Relaxed structures from a DFT study of the reaction O-H* + HfCl4 → O-HfCl3* + HCl (first ligand exchange) on hydroxylated MgO(111), with 13.1 bridging OH per nm²

They can include metastable forms and reference structures, such as a clean host or a free molecule. Learned potentials proposed many of the starting structures, and made any amorphous part.

A slab (H24Mg36O48), relaxed in r2SCAN+rVV10 with the first 36 atoms held:
108
Lattice="10.2758 0 0 -5.1379 8.8991 0 0 0 25" pbc="T T F"
H 0.854 1.482 6
H 5.992 1.482 6
H 3.423 2.966 6
H 8.561 2.966 6
H 0.854 4.449 6
H 5.992 4.449 6
H -1.714 5.932 6
H 3.423 5.932 6
H 0.854 7.415 6
H 5.992 7.415 6
H -1.715 8.898 6
H 3.424 8.898 6
O 0.855 1.48 6.954
O 5.993 1.48 6.954
O 3.424 2.963 6.954
O 8.562 2.963 6.954
O 0.855 4.446 6.954
O 5.993 4.446 6.954
O -1.714 5.929 6.954
O 3.424 5.929 6.954
O 0.855 7.412 6.954
O 5.993 7.412 6.954
O -1.714 8.896 6.954
O 3.424 8.896 6.954
Mg 2.567 1.48 8.017
Mg 7.705 1.48 8.017
Mg -0.002 2.963 8.017
Mg 5.136 2.963 8.017
Mg 2.567 4.446 8.017
Mg 7.705 4.446 8.017
Mg -0.002 5.93 8.017
Mg 5.136 5.93 8.017
Mg -2.57 7.413 8.017
Mg 2.567 7.413 8.017
Mg -0.002 8.896 8.017
Mg 5.136 8.896 8.017
O 4.28 1.48 9.235
O 9.418 1.48 9.235
O 1.711 2.963 9.235
O 6.849 2.963 9.235
O -0.858 4.447 9.235
O 4.28 4.446 9.235
O 1.711 5.93 9.235
O 6.849 5.93 9.235
O -0.858 7.413 9.235
O 4.28 7.413 9.235
O -3.427 8.896 9.235
O 1.711 8.896 9.235
Mg 0.855 1.48 10.447
Mg 5.993 1.48 10.447
Mg 3.424 2.963 10.447
Mg 8.562 2.963 10.447
Mg 0.855 4.447 10.447
Mg 5.993 4.447 10.447
Mg -1.714 5.93 10.447
Mg 3.424 5.929 10.447
Mg 0.855 7.413 10.447
Mg 5.993 7.413 10.447
Mg -1.714 8.896 10.447
Mg 3.424 8.896 10.447
O 2.568 1.48 11.66
O 7.705 1.48 11.66
O -0.001 2.963 11.66
O 5.136 2.963 11.66
O 2.567 4.447 11.66
O 7.705 4.446 11.66
O -0.002 5.93 11.659
O 5.137 5.93 11.66
O -2.57 7.413 11.66
O 2.567 7.413 11.66
O -0.001 8.896 11.66
O 5.136 8.896 11.66
Mg 4.28 1.48 12.878
Mg 9.418 1.48 12.878
Mg 1.711 2.963 12.878
Mg 6.849 2.963 12.878
Mg -0.858 4.446 12.878
Mg 4.28 4.447 12.878
Mg 1.711 5.93 12.878
Mg 6.849 5.93 12.878
Mg -0.858 7.413 12.878
Mg 4.28 7.413 12.878
Mg -3.427 8.896 12.878
Mg 1.711 8.896 12.878
O 0.855 1.48 13.94
O 5.993 1.48 13.941
O 3.424 2.963 13.941
O 8.562 2.963 13.941
O 0.855 4.447 13.941
O 5.993 4.446 13.941
O -1.714 5.93 13.941
O 3.425 5.93 13.941
O 0.855 7.413 13.94
O 5.993 7.413 13.941
O -1.714 8.896 13.941
O 3.424 8.896 13.94
H 0.852 1.479 14.894
H 5.991 1.479 14.894
H 3.42 2.965 14.894
H 8.56 2.964 14.894
H 0.853 4.447 14.894
H 5.99 4.443 14.894
H -1.717 5.93 14.894
H 3.423 5.929 14.894
H 0.852 7.412 14.894
H 5.991 7.412 14.894
H -1.717 8.897 14.894
H 3.421 8.895 14.894

A slab (Cl4H24HfMg36O48), relaxed in r2SCAN+rVV10 with the first 36 atoms held:
113
Lattice="10.2758 0 0 -5.1379 8.8991 0 0 0 25" pbc="T T F"
H 0.854 1.482 6
H 5.992 1.482 6
H 3.423 2.966 6
H 8.561 2.966 6
H 0.854 4.449 6
H 5.992 4.449 6
H -1.714 5.932 6
H 3.423 5.932 6
H 0.854 7.415 6
H 5.992 7.415 6
H -1.715 8.898 6
H 3.424 8.898 6
O 0.855 1.48 6.954
O 5.993 1.48 6.954
O 3.424 2.963 6.954
O 8.562 2.963 6.954
O 0.855 4.446 6.954
O 5.993 4.446 6.954
O -1.714 5.929 6.954
O 3.424 5.929 6.954
O 0.855 7.412 6.954
O 5.993 7.412 6.954
O -1.714 8.896 6.954
O 3.424 8.896 6.954
Mg 2.567 1.48 8.017
Mg 7.705 1.48 8.017
Mg -0.002 2.963 8.017
Mg 5.136 2.963 8.017
Mg 2.567 4.446 8.017
Mg 7.705 4.446 8.017
Mg -0.002 5.93 8.017
Mg 5.136 5.93 8.017
Mg -2.57 7.413 8.017
Mg 2.567 7.413 8.017
Mg -0.002 8.896 8.017
Mg 5.136 8.896 8.017
O 4.28 1.479 9.235
O 9.418 1.48 9.233
O 1.713 2.964 9.236
O 6.851 2.962 9.236
O -0.858 4.448 9.234
O 4.281 4.446 9.233
O 1.713 5.933 9.238
O 6.847 5.928 9.235
O -0.858 7.413 9.231
O 4.277 7.413 9.239
O -3.429 8.898 9.235
O 1.713 8.893 9.238
Mg 3.419 0.004 10.45
Mg 5.988 1.487 10.448
Mg 0.85 4.439 10.448
Mg -1.719 5.923 10.449
Mg 3.426 5.929 10.441
Mg 0.852 7.413 10.435
Mg 3.426 8.897 10.44
Mg 0.862 1.481 10.451
Mg 3.423 2.958 10.452
Mg 8.56 2.969 10.452
Mg 5.999 4.446 10.451
Mg -4.277 7.413 10.452
O -0.001 2.965 11.65
O -2.573 7.413 11.641
O 10.26 0 11.658
O 2.569 1.481 11.672
O 7.715 1.469 11.655
O 5.138 2.962 11.65
O 7.706 4.445 11.672
O 2.578 4.458 11.655
O 0.002 5.94 11.651
O 5.122 5.927 11.658
O 2.568 7.413 11.703
O 0.002 8.886 11.652
Mg 6.822 0.033 12.832
Mg -0.842 1.489 12.825
Mg 4.296 4.437 12.825
Mg 1.685 5.894 12.833
Mg -0.881 7.413 12.81
Mg 4.273 1.501 12.934
Mg 1.699 2.954 12.916
Mg 6.837 2.973 12.916
Mg -0.865 4.426 12.933
Mg -3.407 5.935 12.924
Mg 4.325 7.413 12.861
Mg -3.407 8.892 12.924
O 0.814 1.453 13.939
O 5.993 1.472 13.916
O 8.555 2.894 13.942
O 3.418 3.033 13.943
O 0.855 4.454 13.915
O 5.952 4.474 13.94
O -1.662 5.956 13.937
O -4.277 7.413 13.904
O -1.662 8.87 13.937
O 3.322 6.091 14.105
O 0.989 7.413 14.071
O 3.322 8.739 14.104
H 0.276 7.417 14.745
H 8.623 0.54 14.76
H 3.492 5.395 14.763
H 6.113 1.428 14.871
H 0.812 1.454 14.897
H 8.539 2.891 14.901
H 3.401 3.034 14.901
H 0.977 4.502 14.87
H 5.952 4.475 14.898
H -1.654 6.005 14.895
H 5.841 7.413 14.857
H -1.652 8.82 14.895
Hf 2.454 7.419 15.733
Cl 7.532 0.851 16.647
Cl 2.366 5.093 16.648
Cl 4.688 7.407 16.718
Cl 0.167 7.435 16.788

A slab (Cl4H24HfMg36O48), relaxed in r2SCAN+rVV10 with the first 36 atoms held:
113
Lattice="10.2758 0 0 -5.1379 8.8991 0 0 0 25" pbc="T T F"
H 0.854 1.482 6
H 5.992 1.482 6
H 3.423 2.966 6
H 8.561 2.966 6
H 0.854 4.449 6
H 5.992 4.449 6
H -1.714 5.932 6
H 3.423 5.932 6
H 0.854 7.415 6
H 5.992 7.415 6
H -1.715 8.898 6
H 3.424 8.898 6
O 0.855 1.48 6.954
O 5.993 1.48 6.954
O 3.424 2.963 6.954
O 8.562 2.963 6.954
O 0.855 4.446 6.954
O 5.993 4.446 6.954
O -1.714 5.929 6.954
O 3.424 5.929 6.954
O 0.855 7.412 6.954
O 5.993 7.412 6.954
O -1.714 8.896 6.954
O 3.424 8.896 6.954
Mg 2.567 1.48 8.017
Mg 7.705 1.48 8.017
Mg -0.002 2.963 8.017
Mg 5.136 2.963 8.017
Mg 2.567 4.446 8.017
Mg 7.705 4.446 8.017
Mg -0.002 5.93 8.017
Mg 5.136 5.93 8.017
Mg -2.57 7.413 8.017
Mg 2.567 7.413 8.017
Mg -0.002 8.896 8.017
Mg 5.136 8.896 8.017
O 4.279 1.479 9.235
O 9.417 1.481 9.236
O 1.711 2.964 9.233
O 6.851 2.964 9.236
O 4.283 4.441 9.236
O -0.855 4.451 9.238
O 1.713 5.929 9.234
O 6.849 5.93 9.233
O -0.859 7.414 9.235
O 4.28 7.412 9.235
O -3.433 8.896 9.237
O 1.711 8.896 9.232
Mg 8.577 0.001 10.424
Mg 5.988 1.496 10.424
Mg 3.432 5.913 10.442
Mg 0.847 7.399 10.421
Mg -1.732 8.895 10.442
Mg 0.856 1.486 10.463
Mg -1.706 2.977 10.455
Mg 3.417 2.966 10.457
Mg 0.855 4.439 10.46
Mg 5.997 4.451 10.463
Mg -1.721 5.927 10.46
Mg -4.277 7.408 10.457
O 2.563 7.42 11.644
O 0.007 8.895 11.644
O 2.559 1.478 11.652
O 7.699 1.469 11.654
O 5.15 2.94 11.68
O 0.002 2.97 11.659
O 2.575 4.443 11.659
O -2.567 4.453 11.659
O 5.138 5.922 11.652
O 0.012 5.953 11.675
O -2.578 7.417 11.659
O 5.109 8.897 11.68
Mg 1.71 8.894 12.717
Mg 4.258 1.46 12.837
Mg 4.275 7.383 12.836
Mg -0.865 1.506 12.886
Mg 1.712 2.966 12.93
Mg 6.874 2.969 12.887
Mg 4.284 4.442 12.933
Mg -0.853 4.455 12.93
Mg -3.425 5.932 12.93
Mg 1.738 5.92 12.859
Mg -0.879 7.431 12.86
Mg -3.432 8.897 12.932
O 3.467 2.918 13.947
O -1.71 2.971 13.905
O 3.415 5.947 13.907
O 5.932 7.428 13.947
O -1.695 8.897 13.907
O 0.818 1.473 13.957
O 6.005 4.412 13.957
O 0.874 4.498 13.952
O -1.679 5.971 13.952
O 8.402 0.031 14.085
O 6.103 1.358 14.085
O 0.924 7.532 14.06
H 5.56 1.827 14.742
H 0.568 6.911 14.732
H 3.948 8.699 14.738
H 3.536 0.081 14.862
H 0.805 1.512 14.914
H 8.488 2.837 14.858
H 3.437 2.862 14.904
H 6.044 4.417 14.914
H 0.885 4.514 14.91
H -1.672 5.986 14.911
H 3.443 6.067 14.863
H 5.894 7.378 14.904
Hf 1.677 8.824 15.737
Cl 4.751 1.021 16.629
Cl 3.67 7.602 16.63
Cl 7.915 1.851 16.739
Cl 0.555 6.854 16.801

A slab (Cl4H24HfMg36O48), relaxed in r2SCAN+rVV10 with the first 36 atoms held:
113
Lattice="10.2758 0 0 -5.1379 8.8991 0 0 0 25" pbc="T T F"
H 0.854 1.482 6
H 5.992 1.482 6
H 3.423 2.966 6
H 8.561 2.966 6
H 0.854 4.449 6
H 5.992 4.449 6
H -1.714 5.932 6
H 3.423 5.932 6
H 0.854 7.415 6
H 5.992 7.415 6
H -1.714 8.898 6
H 3.424 8.898 6
O 0.855 1.48 6.954
O 5.993 1.48 6.954
O 3.424 2.963 6.954
O 8.562 2.963 6.954
O 0.855 4.446 6.954
O 5.993 4.446 6.954
O -1.714 5.929 6.954
O 3.424 5.929 6.954
O 0.855 7.412 6.954
O 5.993 7.412 6.954
O -1.714 8.896 6.954
O 3.424 8.896 6.954
Mg 2.567 1.48 8.016
Mg 7.705 1.48 8.016
Mg -0.002 2.963 8.016
Mg 5.136 2.963 8.016
Mg 2.567 4.446 8.016
Mg 7.705 4.446 8.016
Mg -0.002 5.93 8.016
Mg 5.136 5.93 8.016
Mg -2.57 7.413 8.016
Mg 2.567 7.413 8.016
Mg -0.002 8.896 8.016
Mg 5.136 8.896 8.016
O 4.283 1.474 9.237
O 9.419 1.481 9.23
O 1.711 2.962 9.231
O 6.85 2.965 9.231
O 4.281 4.445 9.23
O -0.854 4.454 9.241
O 1.709 5.931 9.241
O 6.848 5.929 9.229
O -0.856 7.412 9.24
O 4.272 7.412 9.239
O -3.429 8.896 9.229
O 1.71 8.894 9.239
Mg 3.412 0.006 10.437
Mg 8.567 0.001 10.447
Mg 0.853 1.481 10.449
Mg 5.994 1.488 10.446
Mg 0.857 4.439 10.449
Mg 5.993 4.445 10.449
Mg -1.722 5.925 10.442
Mg 3.431 5.923 10.446
Mg 0.857 7.411 10.447
Mg 5.987 7.413 10.448
Mg 3.426 2.962 10.451
Mg 8.563 2.964 10.451
O 7.708 1.485 11.637
O 2.573 4.441 11.637
O -2.582 7.414 11.63
O 2.57 1.478 11.651
O -0.002 2.967 11.654
O 5.138 2.958 11.654
O -2.564 4.45 11.657
O 5.136 5.93 11.651
O 0.012 5.959 11.711
O 2.536 7.411 11.694
O 0.013 8.872 11.686
O 5.132 8.894 11.654
Mg 6.873 0.038 12.838
Mg 1.76 5.886 12.849
Mg -0.933 7.446 12.804
Mg 1.702 0.007 12.889
Mg 4.271 1.492 12.91
Mg 9.417 1.473 12.89
Mg 1.709 2.96 12.881
Mg 6.845 2.957 12.891
Mg -0.864 4.424 12.905
Mg 4.295 4.444 12.89
Mg -3.42 5.923 12.876
Mg 4.298 7.408 12.909
O 5.989 1.444 13.91
O 0.848 1.486 13.936
O 8.553 2.947 13.939
O 3.414 2.98 13.938
O 6.013 4.448 13.936
O 0.854 4.471 13.922
O 3.428 5.93 13.914
O -1.651 5.958 13.932
O -4.252 7.405 13.937
O -1.708 8.89 13.907
O 3.397 8.871 13.907
H 0.135 6.48 14.546
O 0.763 7.232 14.636
H 8.476 0.065 14.858
H 6.096 1.426 14.861
H 0.865 1.476 14.891
H 8.554 2.942 14.894
H 3.414 2.978 14.894
H 1.035 4.411 14.862
H 5.975 4.445 14.891
H 3.325 5.849 14.863
H -1.884 6.071 14.857
H -4.276 7.42 14.892
H -1.713 8.759 14.856
Cl 7.205 0.534 16.727
Cl 2.081 5.314 16.798
Cl -1.51 7.372 16.798
Hf 0.882 7.379 16.75
Cl 0.872 7.385 19.115

A slab (Cl3H23HfMg36O48), relaxed in r2SCAN+rVV10 with the first 36 atoms held:
111
Lattice="10.2758 0 0 -5.1379 8.8991 0 0 0 25" pbc="T T F"
H 0.854 1.482 6
H 5.992 1.482 6
H 3.423 2.966 6
H 8.561 2.966 6
H 0.854 4.449 6
H 5.992 4.449 6
H -1.714 5.932 6
H 3.423 5.932 6
H 0.854 7.415 6
H 5.992 7.415 6
H -1.715 8.898 6
H 3.424 8.898 6
O 0.855 1.48 6.954
O 5.993 1.48 6.954
O 3.424 2.963 6.954
O 8.562 2.963 6.954
O 0.855 4.446 6.954
O 5.993 4.446 6.954
O -1.714 5.929 6.954
O 3.424 5.929 6.954
O 0.855 7.412 6.954
O 5.993 7.412 6.954
O -1.714 8.896 6.954
O 3.424 8.896 6.954
Mg 2.567 1.48 8.017
Mg 7.705 1.48 8.017
Mg -0.002 2.963 8.017
Mg 5.136 2.963 8.017
Mg 2.567 4.446 8.017
Mg 7.705 4.446 8.017
Mg -0.002 5.93 8.017
Mg 5.136 5.93 8.017
Mg -2.57 7.413 8.017
Mg 2.567 7.413 8.017
Mg -0.002 8.896 8.017
Mg 5.136 8.896 8.017
O 1.714 0.001 9.239
O 4.28 1.477 9.234
O 9.419 1.481 9.233
O 1.711 2.963 9.235
O 6.847 2.962 9.235
O -0.862 4.447 9.235
O 4.279 4.446 9.232
O 1.711 5.93 9.235
O 6.847 5.931 9.235
O -0.857 7.412 9.233
O 4.28 7.416 9.234
O 1.714 8.892 9.239
Mg 3.422 2.942 10.418
Mg 0.835 4.446 10.433
Mg 6.011 4.446 10.43
Mg 3.422 5.95 10.418
Mg 8.566 0.004 10.462
Mg 0.847 1.474 10.453
Mg 6.001 1.472 10.458
Mg 8.559 2.96 10.464
Mg -1.717 5.933 10.463
Mg -4.275 7.422 10.458
Mg 0.847 7.42 10.452
Mg -1.71 8.889 10.462
O 5.119 2.959 11.645
O 2.574 4.447 11.643
O 5.118 5.934 11.645
O 0.005 0.004 11.662
O 2.58 1.501 11.684
O 7.71 1.478 11.659
O -0.002 2.967 11.653
O 7.689 4.446 11.672
O -0.002 5.926 11.652
O -2.566 7.415 11.659
O 2.58 7.392 11.684
O 0.004 8.889 11.662
Mg 4.273 4.446 12.69
Mg 1.693 2.976 12.825
Mg 1.692 5.917 12.825
Mg 6.863 0.002 12.916
Mg -0.852 1.485 12.912
Mg 4.306 1.471 12.898
Mg 6.839 2.981 12.912
Mg -0.851 4.446 12.927
Mg 6.84 5.913 12.912
Mg -0.852 7.408 12.912
Mg 4.306 7.421 12.898
Mg -3.414 8.892 12.916
O 6.005 1.477 13.912
O 0.909 4.447 13.899
O -4.27 7.416 13.912
O 3.448 0.017 13.953
O 0.915 1.525 13.952
O 8.552 2.969 13.951
O 5.838 4.447 13.99
O -1.723 5.925 13.951
O 0.916 7.369 13.953
O 3.448 8.876 13.953
O 3.546 3.041 14.136
O 3.547 5.853 14.138
H 2.893 2.719 14.772
H 2.891 6.176 14.771
H 0.786 1.508 14.9
H 5.971 1.57 14.869
H 8.474 2.987 14.905
H 1.033 4.446 14.854
H -1.801 5.904 14.904
H 5.971 7.323 14.869
H 0.786 7.386 14.901
H -1.694 8.897 14.91
H 3.445 8.894 14.91
Hf 4.684 4.447 15.529
Cl 2.451 4.447 16.678
Cl 5.606 2.636 16.817
Cl 5.605 6.257 16.819

A slab (Cl3H23HfMg36O48), relaxed in r2SCAN+rVV10 with the first 36 atoms held:
111
Lattice="10.2758 0 0 -5.1379 8.8991 0 0 0 25" pbc="T T F"
H 0.854 1.482 6
H 5.992 1.482 6
H 3.423 2.966 6
H 8.561 2.966 6
H 0.854 4.449 6
H 5.992 4.449 6
H -1.714 5.932 6
H 3.423 5.932 6
H 0.854 7.415 6
H 5.992 7.415 6
H -1.714 8.898 6
H 3.424 8.898 6
O 0.855 1.48 6.954
O 5.993 1.48 6.954
O 3.424 2.963 6.954
O 8.562 2.963 6.954
O 0.855 4.446 6.954
O 5.993 4.446 6.954
O -1.714 5.929 6.954
O 3.424 5.929 6.954
O 0.855 7.412 6.954
O 5.993 7.412 6.954
O -1.714 8.896 6.954
O 3.424 8.896 6.954
Mg 2.567 1.48 8.016
Mg 7.705 1.48 8.016
Mg -0.002 2.963 8.016
Mg 5.136 2.963 8.016
Mg 2.567 4.446 8.016
Mg 7.705 4.446 8.016
Mg -0.002 5.93 8.016
Mg 5.136 5.93 8.016
Mg -2.57 7.413 8.016
Mg 2.567 7.413 8.016
Mg -0.002 8.896 8.016
Mg 5.136 8.896 8.016
O 4.282 1.48 9.234
O 9.418 1.478 9.239
O 1.711 2.964 9.235
O 6.85 2.962 9.232
O -0.859 4.445 9.234
O 4.281 4.449 9.236
O 1.711 5.93 9.231
O 6.846 5.93 9.235
O -0.859 7.414 9.235
O 4.279 7.414 9.236
O -3.427 8.896 9.231
O 1.712 8.895 9.239
Mg 3.422 2.954 10.442
Mg 0.849 4.44 10.445
Mg 5.997 4.438 10.438
Mg -1.705 5.926 10.442
Mg 3.419 5.932 10.432
Mg -4.283 7.418 10.432
Mg -1.706 8.898 10.445
Mg 8.555 0.008 10.455
Mg 0.85 1.483 10.451
Mg 5.999 1.482 10.466
Mg 8.556 2.959 10.465
Mg 0.854 7.418 10.451
O 2.568 1.475 11.646
O 5.14 2.971 11.649
O 7.696 4.447 11.649
O 0.002 5.927 11.646
O 7.704 1.482 11.669
O -0.001 2.959 11.669
O 2.571 4.458 11.651
O 5.126 5.948 11.677
O -2.582 7.415 11.651
O 2.568 7.396 11.667
O -5.125 8.887 11.666
O 0.001 8.893 11.67
Mg 4.262 4.407 12.815
Mg -3.384 5.926 12.816
Mg 1.696 5.905 12.834
Mg 4.266 7.437 12.827
Mg -3.399 8.896 12.834
Mg 6.85 0.021 12.926
Mg 4.277 1.471 12.906
Mg 9.396 1.491 12.925
Mg 1.704 2.935 12.901
Mg 6.819 3.014 12.937
Mg -0.849 4.444 12.906
Mg -0.829 7.405 12.9
O 3.416 2.963 13.892
O 0.889 4.444 13.932
O -1.71 5.936 13.892
O -1.73 8.865 13.932
O 3.438 8.871 13.919
O 0.853 1.401 13.955
O 5.98 1.51 13.954
O 8.542 2.988 13.954
O 5.91 4.589 14.01
O 0.924 7.374 13.955
O 3.544 5.935 14.134
O 5.929 7.311 14.133
H 3.499 3.06 14.846
H -1.837 5.911 14.846
H 2.933 6.357 14.755
H -4.403 8.049 14.756
H 0.891 1.543 14.901
H 5.954 1.58 14.908
H 8.493 3.046 14.908
H 0.891 4.464 14.888
H 0.78 7.411 14.901
H 3.496 8.776 14.876
H -1.748 8.874 14.889
Hf 5.303 5.64 15.507
Cl 4.197 7.567 16.69
Cl 4.169 3.949 16.795
Cl -2.941 5.771 16.794
